Relaxed structures: SrNb6Sn6

One point defect at a time was put into SrNb6Sn6: Nb vacancy; Sn vacancy (site 1 of 3); Nb-on-Sn antisite (site 3 of 3). The perfect cell has 26 atoms. Its lattice was held, and the atoms relaxed.

SrNb6Sn6 (P6/mmm), relaxed in r2SCAN (VASP):
{"group": "P6/mmm", "cell": {"a": 5.819, "c": 9.712}, "sites": [["Nb", "6i", 0, 0.5, 0.2522], ["Sn", "2c", "1/3", "2/3", 0], ["Sn", "2d", "1/3", "2/3", 0.5], ["Sn", "2e", 0, 0, 0.3193], ["Sr", "1a", 0, 0, 0]]}

SrNb6Sn6 (P6/mmm), relaxed in PBEsol (VASP):
{"group": "P6/mmm", "cell": {"a": 5.764, "c": 9.613}, "sites": [["Nb", "6i", 0, 0.5, 0.2518], ["Sn", "2c", "1/3", "2/3", 0], ["Sn", "2d", "1/3", "2/3", 0.5], ["Sn", "2e", 0, 0, 0.322], ["Sr", "1a", 0, 0, 0]]}

A neutral Nb vacancy in SrNb6Sn6 (P6/mmm), 26-atom cell, relaxed in r2SCAN (VASP):
25
Lattice="5.8195 0 0 -2.9097 5.0398 0 0 0 19.4243" pbc="T T T"
Sn 2.91 1.681 0.017
Sn 0 3.358 0.017
Nb -1.455 2.52 2.447
Nb 1.455 2.52 2.447
Sn 0 0 3.153
Sn 2.91 1.608 4.785
Sn 0 3.432 4.785
Sn 0 0 6.636
Nb 2.91 0 7.204
Nb -1.455 2.52 7.251
Nb 1.455 2.52 7.251
Sn 2.91 1.677 9.703
Sn 0 3.362 9.703
Sr 0 0 9.77
Nb 2.91 0 12.154
Nb -1.455 2.52 12.156
Nb 1.455 2.52 12.156
Sn 0 0 12.928
Sn 2.91 1.674 14.58
Sn 0 3.366 14.58
Sn 0 0 16.205
Nb 2.91 0 17.035
Nb -1.455 2.52 16.994
Nb 1.455 2.52 16.994
Sr 0 0 19.404

A neutral Nb vacancy in SrNb6Sn6 (P6/mmm), 26-atom cell, relaxed in PBEsol (VASP):
25
Lattice="5.7643 0 0 -2.8821 4.992 0 0 0 19.2252" pbc="T T T"
Sn 2.882 1.657 0.025
Sn 0 3.335 0.025
Nb -1.441 2.496 2.416
Nb 1.441 2.496 2.416
Sn 0 0 3.161
Sn 2.882 1.595 4.733
Sn 0 3.397 4.733
Sn 0 0 6.531
Nb 2.882 0 7.139
Nb -1.441 2.496 7.178
Nb 1.441 2.496 7.178
Sn 2.882 1.661 9.601
Sn 0 3.331 9.601
Sr 0 0 9.658
Nb 2.882 0 12.027
Nb -1.441 2.496 12.027
Nb 1.441 2.496 12.027
Sn 0 0 12.801
Sn 2.882 1.658 14.43
Sn 0 3.334 14.43
Sn 0 0 16.032
Nb -1.441 2.496 16.824
Nb 1.441 2.496 16.824
Nb 2.882 0 16.859
Sr 0 0 19.218

A neutral Sn vacancy (site 1 of 3) in SrNb6Sn6 (P6/mmm), 26-atom cell, relaxed in r2SCAN (VASP):
{"group": "P-6m2", "cell": {"a": 5.819, "c": 19.424}, "sites": [["Nb", "6n", 0, 0.5, 0.3745], ["Nb", "6n", 0.5026, 0.0051, 0.1275], ["Sn", "1d", "1/3", "2/3", 0.5], ["Sn", "1e", "2/3", "1/3", 0], ["Sn", "1f", "2/3", "1/3", 0.5], ["Sn", "2g", 0, 0, 0.1653], ["Sn", "2g", 0, 0, 0.3378], ["Sn", "2h", "1/3", "2/3", 0.2501], ["Sn", "2i", "2/3", "1/3", 0.2506], ["Sr", "1a", 0, 0, 0], ["Sr", "1b", 0, 0, 0.5]]}

A neutral Sn vacancy (site 1 of 3) in SrNb6Sn6 (P6/mmm), 26-atom cell, relaxed in PBEsol (VASP):
{"group": "P-6m2", "cell": {"a": 5.764, "c": 19.225}, "sites": [["Nb", "6n", 0.5003, 0.0005, 0.3746], ["Nb", "6n", 0.5016, 0.0031, 0.1267], ["Sn", "1d", "1/3", "2/3", 0.5], ["Sn", "1e", "2/3", "1/3", 0], ["Sn", "1f", "2/3", "1/3", 0.5], ["Sn", "2g", 0, 0, 0.168], ["Sn", "2g", 0, 0, 0.3356], ["Sn", "2h", "1/3", "2/3", 0.25], ["Sn", "2i", "2/3", "1/3", 0.2502], ["Sr", "1a", 0, 0, 0], ["Sr", "1b", 0, 0, 0.5]]}

A neutral Nb-on-Sn antisite (site 3 of 3) in SrNb6Sn6 (P6/mmm), 26-atom cell, relaxed in r2SCAN (VASP):
{"group": "P6mm", "cell": {"a": 5.819, "c": 19.424}, "sites": [["Nb", "1a", 0, 0, 0.1857], ["Nb", "3c", 0, 0.5, 0.1238], ["Nb", "3c", 0, 0.5, 0.3727], ["Nb", "3c", 0, 0.5, 0.6251], ["Nb", "3c", 0, 0.5, 0.8734], ["Sn", "1a", 0, 0, 0.3359], ["Sn", "1a", 0, 0, 0.6541], ["Sn", "1a", 0, 0, 0.8487], ["Sn", "2b", "1/3", "2/3", 0.2457], ["Sn", "2b", "1/3", "2/3", 0.4983], ["Sn", "2b", "1/3", "2/3", 0.7493], ["Sn", "2b", "1/3", "2/3", 0.9977], ["Sr", "1a", 0, 0, 0.0137], ["Sr", "1a", 0, 0, 0.4948]]}

A neutral Nb-on-Sn antisite (site 3 of 3) in SrNb6Sn6 (P6/mmm), 26-atom cell, relaxed in PBEsol (VASP):
{"group": "P6mm", "cell": {"a": 5.764, "c": 19.225}, "sites": [["Nb", "1a", 0, 0, 0.1857], ["Nb", "3c", 0, 0.5, 0.1235], ["Nb", "3c", 0, 0.5, 0.3728], ["Nb", "3c", 0, 0.5, 0.625], ["Nb", "3c", 0, 0.5, 0.8733], ["Sn", "1a", 0, 0, 0.3368], ["Sn", "1a", 0, 0, 0.6563], ["Sn", "1a", 0, 0, 0.8463], ["Sn", "2b", "1/3", "2/3", 0.246], ["Sn", "2b", "1/3", "2/3", 0.4986], ["Sn", "2b", "1/3", "2/3", 0.7492], ["Sn", "2b", "1/3", "2/3", 0.9975], ["Sr", "1a", 0, 0, 0.0122], ["Sr", "1a", 0, 0, 0.4961]]}
